Relaxed structures from a DFT study of Ge on Si's site next to a vacancy of Si in Si (Fd-3m)

They can include metastable forms and reference structures, such as a clean host or a free molecule. Learned potentials proposed many of the starting structures, and made any amorphous part.

A periodic cell (GeSi254, charge -1, net moment 1 μB), relaxed in DD-r2SCAN (8.5% exact exchange):
255
Lattice="-10.8755 10.8755 10.8755 10.8755 -10.8755 10.8755 10.8755 10.8755 -10.8755" pbc="T T T"
Si 6.796 9.514 -6.794
Si 12.226 9.512 -6.813
Si 9.496 12.241 -6.813
Si 10.855 10.877 -5.468
Si 10.874 5.437 -5.439
Si 8.162 8.153 -5.434
Si 5.436 10.878 -5.436
Si 4.075 4.073 -4.069
Si 9.515 4.078 -4.079
Si 14.954 4.094 -4.075
Si 6.802 6.789 -4.079
Si 12.24 6.803 -4.085
Si 9.53 9.518 -4.075
Si 6.8 12.235 -4.075
Si 4.077 14.952 -4.065
Si 5.444 2.726 -2.705
Si 10.885 2.74 -2.709
Si 16.312 2.73 -2.716
Si 2.717 5.439 -2.713
Si 8.177 5.448 -2.709
Si 13.608 5.474 -2.709
Si 5.44 8.154 -2.722
Si 10.911 8.172 -2.709
Si 8.167 10.876 -2.716
Si 5.436 13.588 -2.711
Si 2.709 16.303 -2.704
Si 4.079 1.364 -1.351
Si 9.529 1.374 -1.353
Si 14.948 1.369 -1.361
Si 20.381 1.365 -1.352
Si 1.353 4.084 -1.352
Si 6.81 4.092 -1.353
Si 12.253 4.114 -1.353
Si 4.077 6.803 -1.357
Si 9.55 6.817 -1.353
Si 6.805 9.511 -1.362
Si 4.075 12.226 -1.355
Si 6.801 14.944 -1.352
Si 4.074 17.666 -1.351
Si 1.351 20.389 -1.351
Si 5.449 0.013 0.005
Si 10.885 0.008 0.003
Si 16.303 0.004 -0.001
Si 21.741 0.001 0.003
Si 2.716 2.724 0.003
Si 13.603 2.739 0.004
Si 8.203 2.766 0.006
Si 5.444 5.449 0.003
Si 10.997 5.56 0.019
Si 2.712 8.164 -0.001
Si 8.176 8.166 0.004
Si 5.44 10.866 -0.001
Si 2.708 13.581 0.004
Si 5.437 16.305 0.003
Si 2.704 19.018 0.005
Si 12.44 7.004 1.341
Si 9.525 -1.358 1.357
Si 14.953 -1.361 1.364
Si 1.347 1.369 1.358
Si 6.824 1.387 1.355
Si 12.243 1.373 1.36
Si 17.658 1.369 1.357
Si 4.079 4.088 1.357
Si 14.958 4.111 1.359
Si 9.589 4.153 1.354
Si 1.347 6.808 1.357
Si 6.809 6.807 1.36
Si 4.076 9.516 1.364
Si 9.547 9.521 1.359
Si 1.343 12.224 1.361
Si 6.806 12.221 1.357
Si 4.074 14.942 1.358
Si 1.329 17.644 1.355
Si 16.31 -2.726 2.724
Si 2.712 0.003 2.71
Si 8.167 0.009 2.712
Si 13.596 0.005 2.722
Si 19.015 0.002 2.709
Si -0.02 2.735 2.711
Si 5.445 2.73 2.712
Si 10.892 2.743 2.719
Si 16.306 2.737 2.719
Si 2.713 5.451 2.71
Si 8.179 5.455 2.719
Si 13.627 5.498 2.723
Si -0.021 8.161 2.719
Si 5.442 8.159 2.722
Si 10.935 8.19 2.723
Si 2.711 10.874 2.724
Si 8.173 10.869 2.719
Si -0.028 13.575 2.72
Si 5.439 13.579 2.709
Si 2.707 16.3 2.712
Si -0.014 19.021 2.712
Si 6.802 -1.358 4.062
Si 12.236 -1.36 4.078
Si 4.079 1.366 4.062
Si 9.524 1.372 4.071
Si 14.953 1.369 4.081
Si 1.349 4.093 4.064
Si 6.808 4.087 4.071
Si 12.251 4.114 4.065
Si -1.38 6.804 4.084
Si 4.077 6.8 4.078
Si 9.551 6.814 4.065
Si 1.347 9.515 4.081
Si 6.806 9.516 4.081
Si -1.398 12.215 4.067
Si 4.075 12.235 4.082
Si 1.344 14.944 4.073
Si 6.802 14.935 4.062
Si -1.371 17.658 4.073
Si 4.073 17.665 4.063
Si 2.718 -2.719 5.419
Si 8.17 -2.724 5.41
Si 13.593 -2.724 5.439
Si 5.436 0 5.417
Si 10.873 0.002 5.435
Si -2.728 2.726 5.434
Si 2.713 2.733 5.41
Si 8.156 2.719 5.434
Si 13.591 2.735 5.436
Si -0.011 5.444 5.434
Si 5.438 5.436 5.435
Si 10.88 5.443 5.442
Si 2.713 8.156 5.439
Si 8.172 8.155 5.436
Si -0.019 10.876 5.437
Si 5.44 10.875 5.439
Si -2.728 13.587 5.443
Si 2.714 13.601 5.442
Si -5.438 16.296 5.437
Si 5.439 16.294 5.408
Si -5.443 5.445 5.457
Si -2.736 8.16 5.45
Si 13.587 8.151 5.46
Si -5.438 10.877 5.457
Si 6.816 -4.106 6.741
Si 1.331 1.379 6.741
Si 12.229 -4.081 6.8
Si 4.078 -1.359 6.773
Si 9.507 -1.363 6.791
Si 14.952 -1.361 6.797
Si 6.791 1.354 6.786
Si 12.227 1.366 6.794
Si -1.365 4.081 6.797
Si 4.074 4.07 6.791
Si 9.513 4.077 6.796
Si -4.079 6.794 6.816
Si 1.356 6.792 6.8
Si 6.803 6.79 6.794
Si 12.232 6.795 6.816
Si -6.8 9.514 6.812
Si -1.365 9.514 6.807
Si 4.076 9.515 6.797
Si 9.513 9.516 6.811
Si -4.081 12.233 6.813
Si 1.35 12.241 6.796
Si 6.796 12.239 6.801
Si 8.155 -5.44 8.147
Si 5.467 -2.752 8.079
Si 2.685 0.031 8.079
Si -0.003 2.719 8.147
Si 10.872 -8.156 8.166
Si 10.862 -2.722 8.158
Si 8.133 -0.013 8.151
Si 13.588 0.001 8.153
Si 5.423 2.696 8.151
Si 10.854 2.708 8.165
Si -2.719 5.435 8.166
Si 2.715 5.426 8.159
Si 8.144 5.417 8.165
Si 10.864 8.148 8.171
Si -5.441 8.157 8.171
Si 0.001 8.156 8.162
Si 5.438 8.151 8.153
Si -8.158 10.873 8.171
Si -2.713 10.883 8.17
Si 2.715 10.879 8.154
Si 8.149 10.875 8.165
Si 6.788 -6.777 9.522
Si 9.497 -4.077 9.523
Si 4.112 -4.018 9.51
Si 6.77 -1.408 9.476
Si 12.223 -1.357 9.514
Si 1.418 -1.325 9.509
Si 4.029 1.333 9.477
Si 9.482 1.34 9.52
Si -1.341 1.352 9.522
Si 6.776 4.045 9.52
Si 1.36 4.06 9.523
Si 12.219 4.063 9.523
Si -1.355 6.792 9.523
Si 4.08 6.787 9.514
Si 9.5 6.782 9.523
Si -4.075 9.518 9.525
Si 1.364 9.516 9.519
Si 6.787 9.514 9.52
Ge 5.088 -0.35 10.842
Si 8.146 -8.144 10.877
Si 5.443 -5.396 10.882
Si 10.863 -5.433 10.877
Si 8.117 -2.731 10.88
Si 3.044 -2.392 10.865
Si 0.041 0.007 10.882
Si 10.853 -0.011 10.879
Si 8.035 2.598 10.891
Si -2.708 2.709 10.877
Si 2.706 2.68 10.88
Si 0.004 5.426 10.877
Si 5.426 5.417 10.879
Si 10.827 5.39 10.882
Si 8.143 8.147 10.879
Si -2.714 8.155 10.879
Si 2.725 8.151 10.875
Si 9.486 -6.77 12.241
Si 9.482 -1.366 12.233
Si 6.604 1.167 12.227
Si -1.333 4.049 12.241
Si 4.07 4.045 12.232
Si 9.441 4.004 12.23
Si -4.07 6.786 12.234
Si 1.369 6.785 12.233
Si 6.785 6.782 12.237
Si -6.799 9.515 12.231
Si 9.503 9.513 12.233
Si 6.704 -3.988 12.291
Si 1.449 1.267 12.291
Si 8.11 -5.393 13.588
Si 5.258 -2.564 13.566
Si 2.872 -0.18 13.566
Si 8.094 -0.039 13.6
Si 0.043 2.673 13.588
Si 5.398 2.657 13.6
Si -2.704 5.419 13.587
Si 2.722 5.418 13.595
Si 8.136 5.411 13.596
Si -5.436 8.151 13.585
Si 0.012 8.152 13.586
Si 6.776 4.041 14.942
Si -1.346 6.788 14.939
Si 6.788 -6.78 14.959
Si 4.109 -4.043 14.976
Si 6.746 -1.397 14.964
Si 1.393 -1.327 14.976
Si 4.039 1.308 14.964
Si -1.344 1.351 14.959
Si 1.365 4.059 14.959
Si 4.076 6.785 14.957
Si 0.006 -0.004 16.333
Si -2.713 2.711 16.309
Si 2.721 2.702 16.326
Si 0.005 5.428 16.309
Si 1.355 1.36 17.691
Si -1.358 4.074 17.672

A periodic cell (GeSi254, charge +1, net moment 1 μB), relaxed in r2SCAN:
255
Lattice="-10.8885 10.8885 10.8885 10.8885 -10.8885 10.8885 10.8885 10.8885 -10.8885" pbc="T T T"
Si 9.525 9.519 -9.516
Si 8.163 10.886 -8.164
Si 14.962 6.8 -6.798
Si 12.231 9.506 -6.82
Si 9.524 12.24 -6.798
Si 6.803 14.971 -6.802
Si 13.599 8.169 -5.455
Si 10.894 10.877 -5.457
Si 8.162 8.164 -5.446
Si 14.972 4.081 -4.081
Si 6.802 6.805 -4.085
Si 12.243 6.802 -4.086
Si 9.525 9.521 -4.087
Si 6.803 12.251 -4.082
Si 4.083 14.985 -4.069
Si 5.453 2.731 -2.731
Si 16.336 2.719 -2.718
Si 2.729 5.439 -2.715
Si 8.17 5.448 -2.728
Si 13.611 5.442 -2.723
Si 5.444 8.173 -2.728
Si 10.889 8.167 -2.725
Si 2.721 10.89 -2.723
Si 8.165 10.889 -2.724
Si 5.441 13.614 -2.719
Si 2.714 16.351 -2.702
Si 14.971 1.36 -1.36
Si 1.359 4.077 -1.35
Si 6.812 4.09 -1.367
Si 12.25 4.082 -1.361
Si 4.084 6.817 -1.368
Si 9.529 6.807 -1.363
Si 14.971 6.803 -1.363
Si 1.36 9.53 -1.362
Si 6.804 9.528 -1.362
Si 4.082 12.249 -1.361
Si 9.525 12.249 -1.363
Si 5.439 0.036 0.016
Si 10.892 0 0
Si 2.757 2.718 0.016
Si 8.187 2.734 -0.016
Si 13.612 2.721 0
Si 19.061 2.713 0.011
Si 0.007 5.441 0.008
Si 10.893 5.448 -0.003
Si 5.456 5.467 -0.017
Si 2.722 8.171 -0.001
Si 8.17 8.172 -0.003
Si 5.443 10.89 0
Si 2.72 13.609 -0.001
Si 5.435 16.338 0.01
Si 0.05 -0.021 0.057
Si 6.836 1.38 1.346
Si 4.102 4.116 1.346
Si 9.532 -1.359 1.364
Si 4.085 -1.298 1.391
Si 1.433 1.362 1.398
Si 12.251 1.36 1.363
Si 17.69 1.357 1.365
Si -1.341 4.064 1.359
Si 9.535 4.089 1.36
Si 14.971 4.083 1.361
Si 1.362 6.811 1.363
Si 6.81 6.814 1.359
Si 12.252 6.807 1.36
Si 4.082 9.529 1.362
Si 9.529 9.53 1.36
Si 1.355 12.249 1.357
Si 6.805 12.249 1.361
Si 4.079 14.968 1.365
Si 1.351 17.69 1.372
Si 8.17 0.003 2.72
Si 13.611 -0.002 2.724
Si 5.458 2.737 2.675
Si 10.892 2.724 2.722
Si 16.33 2.724 2.723
Si -2.71 5.432 2.729
Si 2.725 5.449 2.72
Si 8.166 5.445 2.716
Si 13.611 5.445 2.722
Si -0.003 8.17 2.722
Si 5.445 8.17 2.722
Si 10.887 8.165 2.72
Si 2.72 10.889 2.724
Si 8.167 10.889 2.722
Si -0.003 13.609 2.719
Si 5.446 13.608 2.723
Si 2.719 16.329 2.724
Si -0.013 19.041 2.731
Si 5.416 -2.692 2.753
Si 0.032 2.694 2.752
Ge 3.995 1.279 3.887
Si 6.821 -1.365 4.087
Si 12.25 -1.365 4.086
Si 17.69 -1.363 4.083
Si 9.532 1.36 4.082
Si 14.971 1.366 4.087
Si 1.356 4.101 4.088
Si 6.804 4.083 4.081
Si 12.25 4.086 4.084
Si -1.366 6.811 4.084
Si 4.082 6.811 4.082
Si 9.527 6.805 4.083
Si 1.357 9.528 4.086
Si 6.807 9.529 4.084
Si 12.247 9.526 4.082
Si -1.363 12.248 4.081
Si 4.088 12.249 4.087
Si 1.359 14.967 4.083
Si 6.804 14.97 4.087
Si -1.376 17.679 4.088
Si 5.445 -5.447 5.447
Si 8.175 -2.731 5.45
Si 13.612 -2.727 5.447
Si 5.4 -0.031 5.392
Si 10.89 -0.001 5.444
Si 16.331 0.003 5.443
Si -2.725 2.723 5.447
Si 2.69 2.682 5.395
Si 8.16 2.716 5.435
Si -5.447 5.448 5.448
Si 5.438 5.439 5.435
Si 10.885 5.443 5.444
Si -2.729 8.171 5.448
Si 2.721 8.169 5.445
Si 8.165 8.164 5.444
Si 13.609 8.166 5.444
Si -0.005 10.891 5.448
Si 10.888 10.887 5.444
Si -2.722 13.61 5.441
Si 2.725 13.609 5.443
Si -0.002 16.328 5.443
Si 13.609 2.731 5.452
Si -0.01 5.455 5.45
Si 5.453 10.887 5.453
Si 9.53 -6.809 6.811
Si 6.806 -4.086 6.806
Si 12.248 -4.089 6.811
Si 4.071 -1.369 6.796
Si 9.529 -1.362 6.805
Si 14.97 -1.358 6.802
Si 1.353 1.35 6.796
Si 6.771 1.358 6.765
Si 12.249 1.362 6.806
Si -1.364 4.084 6.806
Si 4.08 4.051 6.767
Si 9.522 4.08 6.802
Si -4.087 6.808 6.811
Si 1.359 6.808 6.805
Si 6.802 6.801 6.802
Si 12.247 6.807 6.807
Si -1.367 9.526 6.811
Si 4.084 9.528 6.806
Si 9.528 9.526 6.807
Si -4.083 12.249 6.801
Si 1.364 12.248 6.803
Si 6.819 12.249 6.82
Si -1.361 14.969 6.804
Si 8.144 -0.005 8.143
Si 2.717 5.424 8.144
Si 10.897 -8.174 8.176
Si 8.169 -5.449 8.171
Si 5.441 -2.725 8.162
Si 10.89 -2.724 8.169
Si 2.719 -0.002 8.161
Si -0.004 2.72 8.162
Si 5.434 2.712 8.152
Si 10.884 2.721 8.162
Si -2.727 5.448 8.171
Si 8.162 5.44 8.162
Si -5.453 8.175 8.175
Si -0.003 8.169 8.17
Si 5.443 8.162 8.163
Si 10.885 8.163 8.168
Si -8.165 10.891 8.166
Si -2.729 10.896 8.174
Si 2.723 10.888 8.166
Si 8.186 10.881 8.188
Si 0.006 13.611 8.16
Si 6.81 -6.809 9.531
Si 9.529 -4.086 9.529
Si 1.36 -1.361 9.525
Si 6.8 -1.363 9.521
Si 4.078 1.357 9.523
Si 9.512 1.361 9.512
Si -4.087 4.087 9.531
Si 1.358 4.079 9.522
Si 6.799 4.077 9.517
Si 12.245 4.082 9.529
Si -1.364 6.807 9.529
Si 4.083 6.791 9.513
Si 9.524 6.803 9.528
Si -9.526 9.53 9.526
Si -4.091 9.525 9.538
Si 1.363 9.527 9.527
Si 6.805 9.523 9.53
Si -6.797 12.259 9.512
Si -1.35 12.25 9.521
Si 9.557 -9.527 9.561
Si -6.805 6.833 9.559
Si 5.446 -5.447 10.889
Si 2.723 -2.722 10.886
Si 8.166 -2.724 10.887
Si 0 0.002 10.886
Si 5.443 -0.001 10.885
Si 10.879 0 10.879
Si -2.726 2.724 10.889
Si 2.721 2.721 10.885
Si 8.161 2.72 10.881
Si -0.002 5.445 10.887
Si 5.442 5.439 10.882
Si 10.885 5.442 10.888
Si -8.189 8.212 10.942
Si -2.726 8.173 10.897
Si 2.722 8.157 10.88
Si 8.165 8.164 10.888
Si 5.443 10.886 10.888
Si 6.813 -4.092 12.247
Si 4.085 -1.364 12.247
Si 9.524 -1.36 12.247
Si 1.358 1.364 12.247
Si 6.803 1.36 12.246
Si -1.371 4.091 12.247
Si 4.082 4.081 12.247
Si 9.523 4.08 12.247
Si -4.103 6.824 12.247
Si 1.362 6.803 12.247
Si 6.803 6.801 12.247
Si 4.082 9.522 12.246
Si 5.449 -2.728 13.611
Si 2.719 -0.002 13.609
Si 8.164 0 13.608
Si -0.006 2.727 13.611
Si 5.439 2.718 13.608
Si 2.722 5.442 13.608
Si 8.156 5.434 13.608
Si -2.735 5.456 13.618
Si 0.003 8.163 13.611
Si 5.442 8.164 13.608
Si 4.083 -4.083 14.971
Si 6.803 -1.36 14.97
Si -1.361 1.361 14.971
Si 4.08 1.358 14.97
Si 1.361 4.082 14.97
Si 6.798 4.076 14.971
Si -1.357 6.801 14.973
Si 4.082 6.804 14.97
Si 5.442 0 16.331
Si -2.718 2.719 16.337
Si 2.722 2.721 16.331
Si 0.004 5.438 16.336
Si 5.443 5.445 16.329
Si 4.08 -1.36 17.692
Si 1.362 1.359 17.692
Si 4.083 4.084 17.69

A periodic cell (GeSi254, charge -1, net moment 1 μB), relaxed in r2SCAN:
255
Lattice="-10.8885 10.8885 10.8885 10.8885 -10.8885 10.8885 10.8885 10.8885 -10.8885" pbc="T T T"
Si 6.804 9.526 -6.802
Si 12.241 9.523 -6.82
Si 9.508 12.256 -6.821
Si 10.869 10.891 -5.473
Si 10.887 5.444 -5.445
Si 8.171 8.163 -5.44
Si 5.443 10.891 -5.443
Si 4.08 4.078 -4.075
Si 9.526 4.083 -4.084
Si 14.972 4.099 -4.079
Si 6.81 6.797 -4.084
Si 12.254 6.811 -4.089
Si 9.541 9.529 -4.079
Si 6.808 12.249 -4.08
Si 4.082 14.97 -4.07
Si 5.45 2.729 -2.71
Si 10.898 2.743 -2.713
Si 16.332 2.733 -2.719
Si 2.72 5.445 -2.717
Si 8.186 5.455 -2.713
Si 13.624 5.481 -2.711
Si 5.447 8.164 -2.725
Si 10.923 8.181 -2.711
Si 8.176 10.889 -2.72
Si 5.443 13.604 -2.714
Si 2.712 16.323 -2.708
Si 4.084 1.365 -1.353
Si 9.539 1.375 -1.355
Si 14.966 1.37 -1.363
Si 20.406 1.366 -1.354
Si 1.355 4.088 -1.354
Si 6.818 4.096 -1.355
Si 12.268 4.117 -1.354
Si 4.082 6.81 -1.358
Si 9.56 6.824 -1.354
Si 6.813 9.523 -1.363
Si 4.08 12.241 -1.357
Si 6.809 14.963 -1.354
Si 4.079 17.687 -1.353
Si 1.353 20.413 -1.353
Si 5.455 0.012 0.005
Si 10.898 0.007 0.003
Si 16.322 0.003 0
Si 21.767 0.001 0.003
Si 2.72 2.727 0.003
Si 13.619 2.742 0.004
Si 8.21 2.767 0.006
Si 5.45 5.455 0.003
Si 11.005 5.562 0.019
Si 2.716 8.173 -0.001
Si 8.185 8.176 0.004
Si 5.446 10.879 -0.001
Si 2.712 13.598 0.004
Si 5.444 16.324 0.003
Si 2.708 19.042 0.005
Si 12.447 7.004 1.343
Si 9.536 -1.36 1.359
Si 14.971 -1.362 1.366
Si 1.349 1.37 1.36
Si 6.831 1.387 1.357
Si 12.258 1.374 1.362
Si 17.679 1.371 1.358
Si 4.083 4.093 1.359
Si 14.975 4.115 1.36
Si 9.597 4.154 1.356
Si 1.349 6.816 1.359
Si 6.817 6.814 1.362
Si 4.081 9.528 1.366
Si 9.558 9.532 1.36
Si 1.346 12.239 1.363
Si 6.814 12.236 1.358
Si 4.079 14.96 1.359
Si 1.332 17.666 1.357
Si 16.33 -2.729 2.728
Si 2.716 0.003 2.714
Si 8.176 0.008 2.715
Si 13.612 0.005 2.725
Si 19.038 0.002 2.713
Si -0.019 2.737 2.715
Si 5.451 2.733 2.715
Si 10.904 2.745 2.722
Si 16.326 2.739 2.722
Si 2.717 5.457 2.714
Si 8.188 5.461 2.722
Si 13.641 5.503 2.726
Si -0.02 8.171 2.722
Si 5.448 8.169 2.725
Si 10.945 8.198 2.726
Si 2.714 10.887 2.728
Si 8.182 10.882 2.722
Si -0.027 13.592 2.723
Si 5.445 13.595 2.713
Si 2.711 16.32 2.716
Si -0.014 19.044 2.716
Si 6.81 -1.36 4.068
Si 12.251 -1.362 4.082
Si 4.083 1.367 4.068
Si 9.535 1.373 4.076
Si 14.971 1.37 4.085
Si 1.351 4.098 4.069
Si 6.816 4.092 4.076
Si 12.265 4.117 4.07
Si -1.381 6.812 4.088
Si 4.081 6.808 4.083
Si 9.56 6.821 4.07
Si 1.349 9.526 4.086
Si 6.813 9.527 4.085
Si -1.398 12.229 4.072
Si 4.081 12.25 4.087
Si 1.346 14.962 4.078
Si 6.81 14.953 4.068
Si -1.372 17.68 4.078
Si 4.078 17.686 4.069
Si 2.721 -2.722 5.427
Si 8.179 -2.727 5.418
Si 13.609 -2.727 5.445
Si 5.443 0 5.425
Si 10.886 0.001 5.441
Si -2.731 2.729 5.44
Si 2.716 2.736 5.418
Si 8.165 2.722 5.44
Si 13.608 2.738 5.442
Si 5.444 5.443 5.441
Si 10.892 5.449 5.449
Si -0.011 5.45 5.44
Si 2.716 8.166 5.445
Si 8.181 8.164 5.442
Si -0.018 10.889 5.444
Si 5.446 10.888 5.446
Si -2.731 13.603 5.449
Si 2.718 13.617 5.448
Si -5.445 16.315 5.444
Si 5.445 16.314 5.415
Si -5.45 5.451 5.462
Si -2.74 8.17 5.455
Si 13.604 8.161 5.464
Si -5.445 10.889 5.46
Si 6.823 -4.109 6.752
Si 12.244 -4.086 6.808
Si 4.083 -1.36 6.783
Si 9.52 -1.364 6.799
Si 14.97 -1.362 6.805
Si 1.334 1.38 6.752
Si 6.799 1.356 6.794
Si 12.242 1.367 6.802
Si -1.367 4.085 6.805
Si 4.079 4.076 6.799
Si 9.525 4.082 6.804
Si -4.084 6.803 6.822
Si 1.357 6.801 6.808
Si 6.81 6.799 6.802
Si 12.247 6.804 6.823
Si -6.808 9.526 6.819
Si -1.367 9.525 6.814
Si 4.081 9.527 6.805
Si 9.524 9.528 6.818
Si -4.087 12.247 6.82
Si 1.352 12.255 6.805
Si 6.804 12.253 6.809
Si 5.473 -2.753 8.093
Si 2.69 0.03 8.093
Si 10.885 -8.166 8.175
Si 8.165 -5.446 8.158
Si 10.876 -2.725 8.168
Si 8.145 -0.013 8.16
Si 13.604 0.001 8.163
Si -0.003 2.722 8.158
Si 5.43 2.701 8.16
Si 10.868 2.711 8.174
Si -2.723 5.442 8.175
Si 2.718 5.433 8.168
Si 8.155 5.424 8.174
Si -5.448 8.167 8.18
Si 0 8.165 8.172
Si 5.444 8.161 8.163
Si 10.878 8.158 8.18
Si -8.167 10.886 8.18
Si -2.717 10.896 8.179
Si 2.718 10.892 8.164
Si 8.158 10.888 8.175
Si 6.797 -6.786 9.534
Si 9.509 -4.082 9.534
Si 4.114 -4.022 9.525
Si 6.78 -1.406 9.489
Si 12.238 -1.359 9.525
Si 1.42 -1.328 9.524
Si 4.037 1.336 9.49
Si 9.495 1.342 9.531
Si -1.343 1.354 9.534
Si 1.361 4.066 9.534
Si 6.785 4.052 9.531
Si 12.234 4.069 9.534
Si -1.357 6.8 9.534
Si 4.085 6.795 9.525
Si 9.512 6.791 9.534
Si -4.08 9.529 9.535
Si 1.365 9.527 9.53
Si 6.796 9.526 9.532
Si 8.156 -8.154 10.89
Si 5.45 -5.403 10.895
Si 10.877 -5.44 10.89
Si 8.128 -2.734 10.892
Si 3.038 -2.404 10.888
Ge 5.102 -0.342 10.862
Si 0.039 0.007 10.895
Si 10.867 -0.01 10.892
Si 8.049 2.606 10.903
Si -2.711 2.713 10.89
Si 2.71 2.684 10.892
Si 0.003 5.433 10.89
Si 5.433 5.424 10.892
Si 10.842 5.399 10.894
Si -2.718 8.165 10.892
Si 2.728 8.161 10.888
Si 8.153 8.157 10.892
Si 9.494 -1.368 12.247
Si 6.619 1.176 12.241
Si 9.455 4.012 12.245
Si 4.075 4.05 12.247
Si -4.076 6.795 12.249
Si 1.371 6.794 12.247
Si -6.807 9.527 12.246
Si 9.515 9.524 12.248
Si 9.498 -6.779 12.256
Si 6.713 -3.994 12.303
Si 1.449 1.27 12.303
Si -1.336 4.055 12.256
Si 6.794 6.791 12.251
Si 8.121 -5.401 13.604
Si 5.264 -2.57 13.577
Si 2.873 -0.181 13.576
Si 8.105 -0.037 13.615
Si 0.042 2.677 13.604
Si 5.406 2.662 13.615
Si -2.708 5.427 13.603
Si 2.726 5.425 13.611
Si 8.146 5.418 13.612
Si -5.442 8.161 13.602
Si 0.011 8.162 13.602
Si 6.796 -6.788 14.976
Si 4.114 -4.048 14.991
Si 6.753 -1.399 14.978
Si 1.394 -1.329 14.992
Si 4.044 1.309 14.978
Si -1.345 1.353 14.976
Si 6.784 4.047 14.961
Si 1.367 4.064 14.976
Si -1.348 6.797 14.958
Si 4.081 6.794 14.974
Si -2.716 2.714 16.329
Si 2.725 2.705 16.343
Si 0.005 5.435 16.329
Si 0.005 -0.005 16.351
Si 1.357 1.361 17.711
Si -1.36 4.079 17.693
